Relaxed point defects in SiC (P63mc)

Each is one defect in a periodic cell, named by the atoms that it adds and removes. Nearby atoms may have rearranged, and its site needn't be the most stable one. Unless it was free, the lattice is the bulk crystal's, which may come from another functional.

Ta in place of one Si atom (C78Si77Ta, charge +1), relaxed in r2SCAN:
156
Lattice="10.7639 2.6634 5.0481 6.1508 5.3267 -10.0961 -1.5377 7.9901 10.0961" pbc="T T T"
Si 7.72 6.197 -7.528
C 10.761 6.211 -5.65
C 4.607 6.211 -5.645
C 7.692 6.212 -5.644
Si 4.613 4.434 -5.023
Si 7.688 4.436 -5.021
Si 6.15 7.103 -5.029
Si 9.229 7.102 -5.021
Si 12.293 7.096 -5.024
C 4.615 4.438 -3.129
C 7.688 4.439 -3.127
C 6.151 7.103 -3.134
C 9.226 7.101 -3.127
C 12.301 7.1 -3.127
C 15.375 7.097 -3.129
C 7.69 9.761 -3.13
C 10.76 9.765 -3.129
C 13.832 9.764 -3.13
Si 3.082 3.553 -2.508
Si 6.153 3.551 -2.503
Si 4.616 6.215 -2.504
Si 7.686 6.215 -2.504
Si 10.762 6.212 -2.501
Si 13.834 6.208 -2.5
Si 6.152 8.876 -2.503
Si 9.226 8.875 -2.501
Si 12.292 8.875 -2.499
Si 15.348 8.861 -2.481
C 3.079 3.553 -0.607
C 6.154 3.551 -0.606
C 4.616 6.216 -0.606
C 7.688 6.215 -0.609
C 10.765 6.21 -0.599
C 13.84 6.213 -0.607
C 6.153 8.876 -0.606
C 9.229 8.87 -0.606
C 12.302 8.877 -0.605
C 4.616 11.543 -0.606
C 7.708 11.519 -0.607
C 10.769 11.535 -0.604
C 13.84 11.541 -0.605
Si 3.136 1.779 0.026
Si 4.622 4.443 0.022
Si 7.686 4.442 0.014
Si 10.765 4.437 0.026
Si 1.57 4.486 0.026
Si 3.088 7.114 0.024
Si 6.153 7.102 0.021
Si 9.224 7.101 0.014
Si 12.306 7.103 0.015
Si 4.618 9.76 0.024
Si 7.696 9.751 0.023
Si 10.764 9.76 0.023
Si 13.835 9.767 0.025
Si 6.18 12.382 0.026
Si 9.238 12.422 0.024
Si 12.302 12.426 0.022
C 3.084 1.774 1.919
C 1.541 4.444 1.919
C 4.612 4.441 1.918
C 7.678 4.442 1.91
C 3.08 7.105 1.92
C 6.152 7.101 1.919
C 9.219 7.108 1.91
C 12.313 7.109 1.911
C 4.616 9.765 1.919
C 7.689 9.764 1.918
C 10.766 9.763 1.92
C 13.844 9.769 1.919
C 6.156 12.424 1.919
C 9.23 12.426 1.921
C 12.304 12.423 1.918
C 15.378 12.429 1.919
C 0.001 1.775 1.997
C 10.767 4.437 1.958
Si 6.143 3.549 2.544
Si 9.192 3.53 2.505
Si 3.079 3.554 2.55
Si 1.542 6.224 2.549
Si 4.614 6.217 2.548
Si 7.686 6.215 2.54
Si 10.767 6.254 2.506
Si 3.078 8.878 2.548
Si 6.153 8.876 2.547
Si 9.224 8.884 2.545
Si 12.309 8.887 2.544
Si 4.615 11.535 2.549
Si 10.767 11.538 2.548
Si 13.843 11.542 2.548
Si 12.3 14.193 2.546
Si 7.697 11.535 2.55
Si 9.237 14.199 2.551
C 3.067 3.55 4.443
C 6.12 3.547 4.442
C 9.096 3.475 4.395
C 1.54 6.215 4.443
C 4.609 6.216 4.444
C 7.685 6.214 4.442
C 10.766 6.361 4.395
C 3.076 8.879 4.443
C 6.149 8.879 4.444
C 9.213 8.9 4.443
C 12.316 8.904 4.442
C 4.613 11.542 4.443
C 7.686 11.545 4.445
C 10.76 11.537 4.445
C 13.845 11.547 4.444
C 12.285 14.179 4.444
C -0.003 3.559 4.451
Ta 10.765 4.436 5.018
Si 1.538 4.441 5.073
Si 4.596 4.442 5.073
Si 7.63 4.44 5.074
Si 3.074 7.105 5.071
Si 6.142 7.106 5.072
Si 9.194 7.147 5.074
Si 1.543 9.766 5.063
Si 4.613 9.765 5.07
Si 7.68 9.777 5.073
Si 10.763 9.771 5.072
Si 9.225 12.426 5.072
Si 12.297 12.412 5.074
Si 13.815 15.04 5.074
C 0.006 7.089 6.958
C 3.078 7.102 6.969
C 6.151 7.102 6.967
C 9.223 7.106 6.966
C 1.553 9.769 6.959
C 4.619 9.766 6.965
C 7.688 9.769 6.969
C 10.764 9.765 6.969
C 9.226 12.428 6.971
C 12.302 12.424 6.97
Si 1.547 6.205 7.592
Si 4.614 6.213 7.596
Si 7.683 6.216 7.598
Si 10.763 6.248 7.615
Si 0.039 8.857 7.553
Si 3.09 8.877 7.593
Si 6.153 8.879 7.595
Si 9.225 8.886 7.596
Si 7.688 11.544 7.596
Si 10.762 11.541 7.596
C 0.134 8.806 9.443
C 3.108 8.874 9.491
C 6.16 8.875 9.49
C 9.228 8.878 9.489
C 7.691 11.542 9.498
C 10.763 11.541 9.498
Si 9.222 7.105 10.121
Si 4.634 9.767 10.12
Si 7.692 9.76 10.111
Si 10.766 9.76 10.111
C 4.619 9.764 12.017
C 7.689 9.752 12.007
Si 9.23 8.874 12.636

Ta in place of one Si atom (C32Si31Ta, atomic moments summing to 0.6 μB), loosely relaxed in HSE06:
64
Lattice="7.6885 2.6634 -5.0481 -1.5377 7.9901 -5.0481 7.6885 2.6634 5.0481" pbc="T T T"
C 4.609 9.772 -8.172
C 7.689 9.768 -8.176
Si 6.146 8.886 -7.551
Si 3.082 8.879 -7.546
C 7.707 6.399 -5.704
C 3.112 8.878 -5.653
C 6.146 8.906 -5.659
C 9.246 8.901 -5.655
C 10.752 11.511 -5.654
C 4.623 6.208 -5.648
Ta 7.666 4.448 -5.134
Si 0.032 7.075 -5.026
Si 3.079 7.1 -5.027
Si 6.14 7.147 -5.027
Si 9.253 7.146 -5.017
Si 4.621 9.775 -5.022
Si 7.697 9.763 -5.03
Si 10.765 9.764 -5.018
Si 12.275 12.382 -5.017
C 1.543 4.447 -3.137
C 4.6 4.441 -3.126
C 10.76 4.436 -3.126
C 3.074 7.103 -3.134
C 6.142 7.111 -3.128
C 9.216 7.099 -3.124
C 12.285 7.111 -3.135
C 7.689 9.743 -3.143
C 4.608 9.757 -3.135
C 10.762 9.765 -3.12
C 13.821 9.776 -3.137
C 7.668 4.446 -3.046
Si -0.005 3.592 -2.522
Si 3.07 3.552 -2.5
Si 6.136 3.562 -2.481
Si 9.215 3.554 -2.496
Si 1.544 6.219 -2.501
Si 4.608 6.217 -2.501
Si 7.668 6.218 -2.484
Si 10.753 6.213 -2.503
Si 3.073 8.87 -2.5
Si 6.147 8.882 -2.5
Si 9.227 8.869 -2.499
Si 12.301 8.877 -2.496
C 1.691 0.803 -0.678
C 13.683 6.107 -0.65
C 3.077 3.546 -0.602
C 6.147 3.56 -0.578
C 9.226 3.55 -0.583
C 4.611 6.215 -0.605
C 7.676 6.213 -0.58
C 10.733 6.204 -0.611
C 9.243 8.847 -0.606
C 6.155 8.882 -0.603
Si 3.118 1.763 0.024
Si 4.606 4.445 0.025
Si 7.689 4.439 0.039
Si 10.769 4.433 0.019
Si 6.141 7.105 0.024
Si 9.219 7.091 0.025
Si 12.252 7.09 0.024
C 10.783 4.449 1.906
C 7.694 4.437 1.974
Si 6.115 3.536 2.529
Si 9.275 3.522 2.516

Ta in place of one Si atom (C32Si31Ta, charge -1, atomic moments summing to 1.2 μB), loosely relaxed in HSE06:
64
Lattice="7.6885 2.6634 -5.0481 -1.5377 7.9901 -5.0481 7.6885 2.6634 5.0481" pbc="T T T"
C 4.61 9.776 -8.175
C 7.694 9.766 -8.171
Si 3.086 8.881 -7.546
Si 6.146 8.892 -7.549
C 7.684 6.443 -5.718
C 3.126 8.877 -5.653
C 6.142 8.923 -5.658
C 9.25 8.904 -5.654
C 10.753 11.507 -5.653
C 4.622 6.208 -5.647
Ta 7.689 4.439 -5.199
Si 0.044 7.067 -5.023
Si 3.083 7.097 -5.03
Si 9.232 7.142 -5.021
Si 6.139 7.157 -5.023
Si 4.623 9.782 -5.022
Si 7.697 9.765 -5.028
Si 10.765 9.764 -5.018
Si 12.27 12.404 -5.021
C 1.547 4.446 -3.137
C 4.602 4.44 -3.122
C 10.767 4.433 -3.123
C 3.073 7.103 -3.135
C 6.145 7.109 -3.122
C 9.216 7.099 -3.127
C 12.276 7.113 -3.138
C 7.69 9.742 -3.141
C 4.611 9.752 -3.138
C 10.762 9.766 -3.119
C 13.817 9.781 -3.138
C 7.684 4.441 -3.045
Si 3.069 3.547 -2.496
Si -0.007 3.6 -2.505
Si 6.163 3.568 -2.496
Si 9.207 3.563 -2.496
Si 1.542 6.217 -2.499
Si 4.61 6.216 -2.505
Si 7.68 6.195 -2.494
Si 10.749 6.21 -2.501
Si 3.075 8.871 -2.498
Si 6.15 8.884 -2.496
Si 9.227 8.866 -2.498
Si 12.303 8.876 -2.494
C 1.745 0.767 -0.672
C 13.639 6.104 -0.671
C 3.067 3.543 -0.6
C 6.138 3.566 -0.577
C 9.223 3.552 -0.577
C 4.608 6.217 -0.609
C 7.669 6.217 -0.575
C 10.72 6.199 -0.609
C 9.252 8.833 -0.605
C 6.153 8.888 -0.599
Si 3.126 1.755 0.025
Si 4.599 4.447 0.025
Si 7.681 4.442 0.048
Si 10.767 4.431 0.02
Si 6.136 7.11 0.025
Si 9.217 7.084 0.027
Si 12.248 7.083 0.026
C 10.784 4.447 1.907
C 7.688 4.439 1.988
Si 6.105 3.53 2.542
Si 9.273 3.523 2.541

Ta in place of one Si atom (C32Si31Ta, charge -3), loosely relaxed in HSE06:
64
Lattice="7.6885 2.6634 -5.0481 -1.5377 7.9901 -5.0481 7.6885 2.6634 5.0481" pbc="T T T"
C 4.6 9.759 -8.165
C 7.686 9.751 -8.16
Si 3.068 8.878 -7.535
Si 6.141 8.871 -7.54
C 7.673 6.53 -5.714
C 6.131 8.931 -5.652
C 4.616 6.201 -5.632
C 3.136 8.875 -5.644
C 9.25 8.907 -5.644
C 10.741 11.489 -5.643
Ta 7.68 4.433 -5.542
Si 0.042 7.056 -5.01
Si 3.074 7.093 -5.019
Si 9.222 7.141 -5.008
Si 6.131 7.164 -5.005
Si 4.624 9.796 -5.018
Si 7.687 9.769 -5.026
Si 10.756 9.759 -4.999
Si 12.256 12.397 -5.007
C 7.674 4.437 -3.191
C 1.531 4.438 -3.139
C 4.577 4.435 -3.108
C 10.767 4.432 -3.112
C 3.058 7.102 -3.122
C 6.127 7.12 -3.108
C 9.217 7.1 -3.117
C 12.272 7.107 -3.142
C 7.684 9.742 -3.143
C 4.601 9.755 -3.138
C 10.761 9.757 -3.101
C 13.809 9.771 -3.141
Si 3.029 3.524 -2.481
Si -0.017 3.557 -2.459
Si 6.166 3.57 -2.545
Si 9.18 3.568 -2.541
Si 1.528 6.198 -2.487
Si 4.597 6.213 -2.5
Si 7.671 6.175 -2.546
Si 10.754 6.21 -2.492
Si 3.075 8.877 -2.487
Si 6.142 8.915 -2.48
Si 9.213 8.868 -2.487
Si 12.326 8.852 -2.475
C 1.818 0.714 -0.669
C 13.55 6.054 -0.665
C 3.059 3.537 -0.59
C 6.14 3.574 -0.611
C 9.203 3.553 -0.611
C 4.594 6.214 -0.603
C 7.653 6.196 -0.612
C 10.697 6.19 -0.604
C 9.251 8.811 -0.596
C 6.146 8.883 -0.589
Si 3.126 1.745 0.038
Si 4.6 4.439 0.026
Si 10.75 4.423 0.021
Si 6.134 7.097 0.026
Si 9.194 7.062 0.029
Si 12.229 7.072 0.043
Si 7.673 4.437 0.058
C 7.679 4.432 1.92
C 10.773 4.439 1.904
Si 6.127 3.546 2.589
Si 9.23 3.538 2.584

Ta in place of one Si atom (C32Si31Ta, charge -2, atomic moments summing to 0.6 μB), relaxed in HSE06:
64
Lattice="7.6885 2.6634 -5.0481 -1.5377 7.9901 -5.0481 7.6885 2.6634 5.0481" pbc="T T T"
C 4.607 9.765 -8.159
C 7.69 9.764 -8.162
Si 3.081 8.88 -7.53
Si 6.145 8.883 -7.54
C 7.696 6.509 -5.707
C 6.138 8.928 -5.652
C 4.628 6.205 -5.636
C 3.132 8.88 -5.64
C 9.253 8.91 -5.64
C 10.748 11.499 -5.64
Ta 7.649 4.458 -5.415
Si 4.555 4.417 -5.007
Si 0.042 7.073 -5.012
Si 3.082 7.096 -5.018
Si 9.241 7.15 -4.999
Si 6.141 7.161 -5.008
Si 4.626 9.79 -5.015
Si 7.692 9.769 -5.024
Si 10.764 9.763 -5.002
Si 12.266 12.39 -4.999
C 1.538 4.445 -3.132
C 4.587 4.442 -3.112
C 7.67 4.446 -3.137
C 10.766 4.435 -3.114
C 3.065 7.106 -3.125
C 6.135 7.121 -3.112
C 9.222 7.104 -3.11
C 12.276 7.112 -3.14
C 7.691 9.738 -3.139
C 4.606 9.76 -3.133
C 10.765 9.763 -3.105
C 13.814 9.779 -3.141
Si 3.054 3.542 -2.487
Si -0.026 3.589 -2.468
Si 6.163 3.576 -2.519
Si 9.189 3.571 -2.526
Si 1.537 6.213 -2.487
Si 4.604 6.219 -2.502
Si 7.671 6.188 -2.519
Si 10.755 6.213 -2.492
Si 3.075 8.875 -2.486
Si 6.146 8.899 -2.486
Si 9.225 8.868 -2.482
Si 12.323 8.863 -2.477
C 1.781 0.746 -0.672
C 13.586 6.06 -0.659
C 3.069 3.543 -0.591
C 6.149 3.574 -0.585
C 9.209 3.56 -0.585
C 4.603 6.219 -0.605
C 7.666 6.201 -0.585
C 10.712 6.199 -0.603
C 9.251 8.826 -0.592
C 6.153 8.885 -0.591
Si 3.121 1.751 0.036
Si 4.605 4.447 0.026
Si 10.761 4.432 0.023
Si 6.139 7.103 0.025
Si 9.209 7.077 0.034
Si 7.683 4.44 0.076
C 10.787 4.447 1.909
C 7.707 4.428 1.992
Si 9.277 3.519 2.565
Si 6.106 3.552 2.58

P in place of one Si atom (C78PSi77, charge +1), relaxed in r2SCAN:
156
Lattice="10.7639 2.6634 5.0481 6.1508 5.3267 -10.0961 -1.5377 7.9901 10.0961" pbc="T T T"
Si 7.705 6.205 -7.558
C 4.617 6.219 -5.666
C 7.683 6.218 -5.667
C 10.767 6.216 -5.653
Si 4.614 4.438 -5.029
Si 7.688 4.436 -5.03
Si 6.151 7.101 -5.027
Si 9.228 7.103 -5.03
Si 12.303 7.102 -5.023
C 4.612 4.441 -3.132
C 7.687 4.441 -3.133
C 6.149 7.102 -3.134
C 9.223 7.102 -3.133
C 12.302 7.103 -3.128
C 15.379 7.1 -3.129
C 7.685 9.767 -3.132
C 10.764 9.766 -3.128
C 13.838 9.767 -3.128
Si 3.078 3.553 -2.505
Si 6.15 3.553 -2.504
Si 4.613 6.216 -2.503
Si 7.687 6.215 -2.504
Si 10.761 6.216 -2.506
Si 13.835 6.211 -2.5
Si 6.15 8.877 -2.504
Si 9.224 8.878 -2.505
Si 12.296 8.876 -2.499
Si 15.363 8.869 -2.509
C 1.482 0.919 -0.586
C 3.078 3.553 -0.605
C 6.15 3.553 -0.605
C 4.613 6.214 -0.606
C 7.688 6.214 -0.605
C 10.762 6.217 -0.607
C 13.838 6.215 -0.603
C 6.151 8.878 -0.607
C 9.223 8.882 -0.606
C 12.3 8.878 -0.604
C 4.612 11.536 -0.605
C 10.759 11.544 -0.605
C 13.836 11.543 -0.604
C 7.681 11.554 -0.607
Si 3.08 1.791 0.031
Si 1.554 4.435 0.032
Si 4.619 4.443 0.024
Si 7.689 4.439 0.021
Si 10.762 4.44 0.007
Si 3.075 7.096 0.024
Si 6.151 7.102 0.021
Si 9.224 7.103 0.02
Si 12.299 7.102 0.021
Si 4.613 9.755 0.024
Si 7.685 9.767 0.023
Si 10.761 9.769 0.022
Si 13.837 9.767 0.02
Si 6.14 12.414 0.031
Si 9.224 12.43 0.025
Si 12.297 12.43 0.024
C 0.001 1.774 1.852
C 3.078 1.777 1.919
C 1.542 4.438 1.92
C 4.618 4.437 1.921
C 7.694 4.437 1.925
C 10.764 4.439 1.909
C 3.077 7.101 1.921
C 6.153 7.101 1.918
C 9.229 7.099 1.925
C 12.299 7.099 1.925
C 4.615 9.764 1.92
C 7.691 9.763 1.92
C 10.765 9.766 1.919
C 13.839 9.763 1.917
C 6.152 12.425 1.919
C 9.228 12.429 1.92
C 12.303 12.431 1.92
C 15.378 12.428 1.916
Si 6.155 3.549 2.546
Si 9.235 3.556 2.528
Si 1.539 6.22 2.548
Si 4.616 6.215 2.546
Si 7.687 6.216 2.544
Si 10.764 6.205 2.528
Si 3.076 8.877 2.547
Si 6.153 8.876 2.546
Si 9.23 8.877 2.544
Si 12.3 8.877 2.543
Si 7.696 11.536 2.548
Si 10.767 11.541 2.547
Si 13.839 11.54 2.544
Si 9.233 14.202 2.548
Si 12.302 14.206 2.544
Si 3.083 3.553 2.552
Si 4.614 11.535 2.552
C 0.001 3.544 4.429
C 3.081 3.553 4.443
C 6.168 3.551 4.444
C 1.535 6.215 4.444
C 4.613 6.214 4.443
C 7.687 6.216 4.444
C 3.074 8.877 4.445
C 6.15 8.877 4.443
C 9.235 8.866 4.443
C 12.294 8.864 4.442
C 4.612 11.54 4.444
C 7.692 11.538 4.443
C 10.767 11.542 4.444
C 13.838 11.536 4.442
C 12.309 14.217 4.443
C 9.282 3.582 4.462
C 10.764 6.152 4.462
Si 1.54 4.439 5.067
Si 4.619 4.441 5.072
P 10.764 4.439 5.067
Si 7.685 4.454 5.08
Si 3.075 7.101 5.071
Si 6.145 7.105 5.072
Si 9.211 7.099 5.08
Si 1.537 9.765 5.07
Si 4.612 9.764 5.072
Si 7.688 9.761 5.071
Si 10.766 9.765 5.073
Si 9.228 12.428 5.071
Si 12.305 12.429 5.071
Si 13.85 15.079 5.079
C -0.002 7.106 6.973
C 3.074 7.102 6.967
C 6.15 7.102 6.968
C 9.224 7.102 6.968
C 1.533 9.765 6.974
C 4.609 9.765 6.969
C 7.687 9.764 6.967
C 10.764 9.764 6.968
C 9.226 12.429 6.968
C 12.304 12.429 6.967
Si 1.538 6.216 7.591
Si 4.611 6.215 7.595
Si 7.683 6.218 7.6
Si 10.765 6.231 7.586
Si -0.008 8.883 7.576
Si 3.073 8.876 7.592
Si 6.148 8.878 7.595
Si 9.224 8.884 7.596
Si 7.686 11.542 7.59
Si 10.764 11.542 7.592
C 3.058 8.878 9.491
C 6.144 8.879 9.493
C 9.223 8.878 9.493
C 7.687 11.541 9.488
C 10.763 11.542 9.49
Si 9.224 7.101 10.115
Si 4.607 9.768 10.118
Si 7.684 9.767 10.117
Si 10.761 9.767 10.117
C 4.614 9.765 12.015
C 7.69 9.769 12.021
Si 9.226 8.874 12.639

P in place of one Si atom (C32PSi31, charge -1), loosely relaxed in HSE06:
64
Lattice="7.6885 2.6634 -5.0481 -1.5377 7.9901 -5.0481 7.6885 2.6634 5.0481" pbc="T T T"
C 4.614 9.762 -8.184
C 7.688 9.774 -8.171
Si 6.149 8.882 -7.551
Si 3.079 8.886 -7.538
C 4.596 6.212 -5.653
C 7.672 6.236 -5.679
C 6.165 8.868 -5.653
C 3.08 8.893 -5.644
C 9.238 8.858 -5.639
C 10.764 11.52 -5.644
Si 9.246 7.029 -4.994
Si -0.024 7.101 -5.022
Si 3.069 7.119 -5.024
Si 6.132 7.087 -5.03
Si 7.706 9.746 -5.023
Si 4.622 9.767 -5.032
Si 10.76 9.758 -5.025
Si 12.291 12.465 -5.045
P 8.216 4.745 -4.826
C 1.532 4.442 -3.127
C 4.613 4.448 -3.148
C 10.788 4.442 -3.107
C 7.727 4.46 -3.12
C 3.074 7.105 -3.126
C 6.156 7.1 -3.13
C 9.236 7.121 -3.108
C 12.309 7.11 -3.144
C 4.627 9.769 -3.14
C 7.694 9.768 -3.127
C 10.769 9.775 -3.124
C 13.837 9.772 -3.133
Si 6.148 3.549 -2.547
Si 3.086 3.56 -2.511
Si 9.265 3.553 -2.468
Si 1.542 6.212 -2.483
Si 4.612 6.213 -2.508
Si 7.705 6.244 -2.472
Si 10.777 6.223 -2.489
Si 3.097 8.882 -2.488
Si 6.152 8.884 -2.503
Si 9.236 8.893 -2.495
Si 12.301 8.877 -2.501
C 1.553 0.868 -0.627
C 9.236 3.544 -0.587
C 3.116 3.573 -0.631
C 6.174 3.553 -0.631
C 4.619 6.218 -0.611
C 7.679 6.219 -0.59
C 10.741 6.226 -0.595
C 13.772 6.173 -0.627
C 6.141 8.874 -0.606
C 9.215 8.897 -0.597
Si 4.634 4.444 0.009
Si 7.692 4.435 0.028
Si 10.777 4.445 0.022
Si 6.137 7.11 0.021
Si 9.221 7.114 0.027
Si 12.332 7.08 -0.003
Si 3.038 1.826 0.052
C 7.681 4.437 1.92
C 10.763 4.442 1.92
Si 9.216 3.554 2.531
Si 7.679 6.207 2.53
Si 6.143 3.546 2.6

P in place of one Si atom (C32PSi31, charge -3), loosely relaxed in HSE06:
64
Lattice="7.6885 2.6634 -5.0481 -1.5377 7.9901 -5.0481 7.6885 2.6634 5.0481" pbc="T T T"
C 4.612 9.764 -8.167
C 7.689 9.766 -8.173
Si 3.061 8.879 -7.521
Si 6.159 8.868 -7.547
C 4.599 6.22 -5.655
C 7.663 6.334 -5.705
C 6.148 8.89 -5.658
C 3.079 8.899 -5.634
C 9.247 8.858 -5.634
C 10.773 11.521 -5.64
Si 9.239 7.02 -4.99
Si 0.001 7.095 -5.033
Si 3.063 7.123 -5.021
Si 6.139 7.116 -5.04
Si 7.705 9.735 -5.033
Si 4.614 9.781 -5.029
Si 10.762 9.758 -5.024
Si 12.293 12.47 -5.036
P 8.17 4.716 -4.867
C 1.542 4.436 -3.132
C 4.615 4.447 -3.147
C 10.783 4.437 -3.107
C 7.721 4.456 -3.075
C 3.068 7.104 -3.114
C 6.15 7.107 -3.133
C 9.233 7.116 -3.097
C 12.306 7.113 -3.144
C 4.624 9.771 -3.135
C 7.681 9.752 -3.146
C 10.764 9.772 -3.119
C 13.819 9.769 -3.15
Si -0.011 3.582 -2.503
Si 3.084 3.556 -2.516
Si 6.156 3.564 -2.528
Si 9.251 3.55 -2.475
Si 1.524 6.194 -2.471
Si 4.618 6.21 -2.513
Si 7.691 6.229 -2.472
Si 10.786 6.215 -2.492
Si 3.095 8.894 -2.48
Si 6.148 8.885 -2.509
Si 9.223 8.907 -2.484
Si 12.298 8.878 -2.504
C 1.636 0.805 -0.667
C 9.243 3.543 -0.585
C 3.118 3.576 -0.636
C 6.169 3.568 -0.615
C 4.618 6.219 -0.62
C 7.679 6.221 -0.586
C 10.753 6.22 -0.606
C 13.761 6.167 -0.63
C 6.146 8.877 -0.61
C 9.226 8.872 -0.593
Si 3.017 1.824 0.048
Si 7.695 4.441 0.037
Si 10.789 4.448 0.02
Si 4.634 4.452 0.007
Si 6.135 7.107 0.013
Si 9.231 7.097 0.028
Si 12.333 7.08 -0.004
C 7.69 4.442 1.937
C 10.771 4.448 1.912
Si 9.251 3.53 2.538
Si 6.139 3.545 2.602

P in place of one Si atom (C32PSi31, charge -2, atomic moments summing to 0.3 μB), loosely relaxed in HSE06:
64
Lattice="7.6885 2.6634 -5.0481 -1.5377 7.9901 -5.0481 7.6885 2.6634 5.0481" pbc="T T T"
C 4.614 9.764 -8.175
C 7.688 9.77 -8.173
Si 3.07 8.882 -7.529
Si 6.154 8.873 -7.55
C 4.599 6.215 -5.656
C 7.669 6.274 -5.69
C 6.158 8.876 -5.657
C 3.079 8.894 -5.638
C 9.242 8.858 -5.636
C 10.767 11.522 -5.641
Si 9.244 7.023 -4.991
Si -0.013 7.101 -5.028
Si 3.068 7.119 -5.021
Si 6.137 7.099 -5.036
Si 7.705 9.741 -5.028
Si 4.619 9.772 -5.03
Si 10.762 9.758 -5.024
Si 12.292 12.467 -5.039
P 8.196 4.731 -4.841
C 1.537 4.441 -3.128
C 4.614 4.447 -3.148
C 10.785 4.439 -3.109
C 7.724 4.458 -3.099
C 3.072 7.104 -3.119
C 6.154 7.103 -3.133
C 9.234 7.118 -3.102
C 12.308 7.111 -3.145
C 4.625 9.769 -3.136
C 7.687 9.761 -3.137
C 10.766 9.774 -3.121
C 13.828 9.77 -3.143
Si -0.009 3.562 -2.51
Si 3.084 3.558 -2.516
Si 6.151 3.557 -2.535
Si 9.258 3.551 -2.473
Si 1.532 6.205 -2.477
Si 4.617 6.211 -2.511
Si 7.698 6.237 -2.47
Si 10.782 6.218 -2.492
Si 3.095 8.888 -2.484
Si 6.15 8.884 -2.508
Si 9.228 8.9 -2.489
Si 12.3 8.878 -2.505
C 1.585 0.845 -0.644
C 9.239 3.544 -0.588
C 3.117 3.575 -0.636
C 6.173 3.559 -0.621
C 4.618 6.218 -0.616
C 7.679 6.22 -0.587
C 10.747 6.224 -0.602
C 13.771 6.172 -0.626
C 6.143 8.877 -0.609
C 9.22 8.888 -0.595
Si 3.028 1.827 0.049
Si 4.634 4.448 0.007
Si 7.695 4.438 0.034
Si 10.781 4.447 0.02
Si 6.135 7.11 0.016
Si 9.226 7.107 0.028
Si 12.333 7.081 -0.004
C 7.684 4.439 1.929
C 10.767 4.444 1.915
Si 9.233 3.544 2.534
Si 6.14 3.545 2.601
